Relaxed crystal structures

HgCdTeS (R3m), relaxed in r2SCAN+rVV10:
{"group": "R3m", "cell": {"a": 4.377, "c": 21.51}, "sites": [["Hg", "3a", 0, 0, 0], ["Cd", "3a", 0, 0, 0.482], ["Te", "3a", 0, 0, 0.6137], ["S", "3a", 0, 0, 0.1185]]}
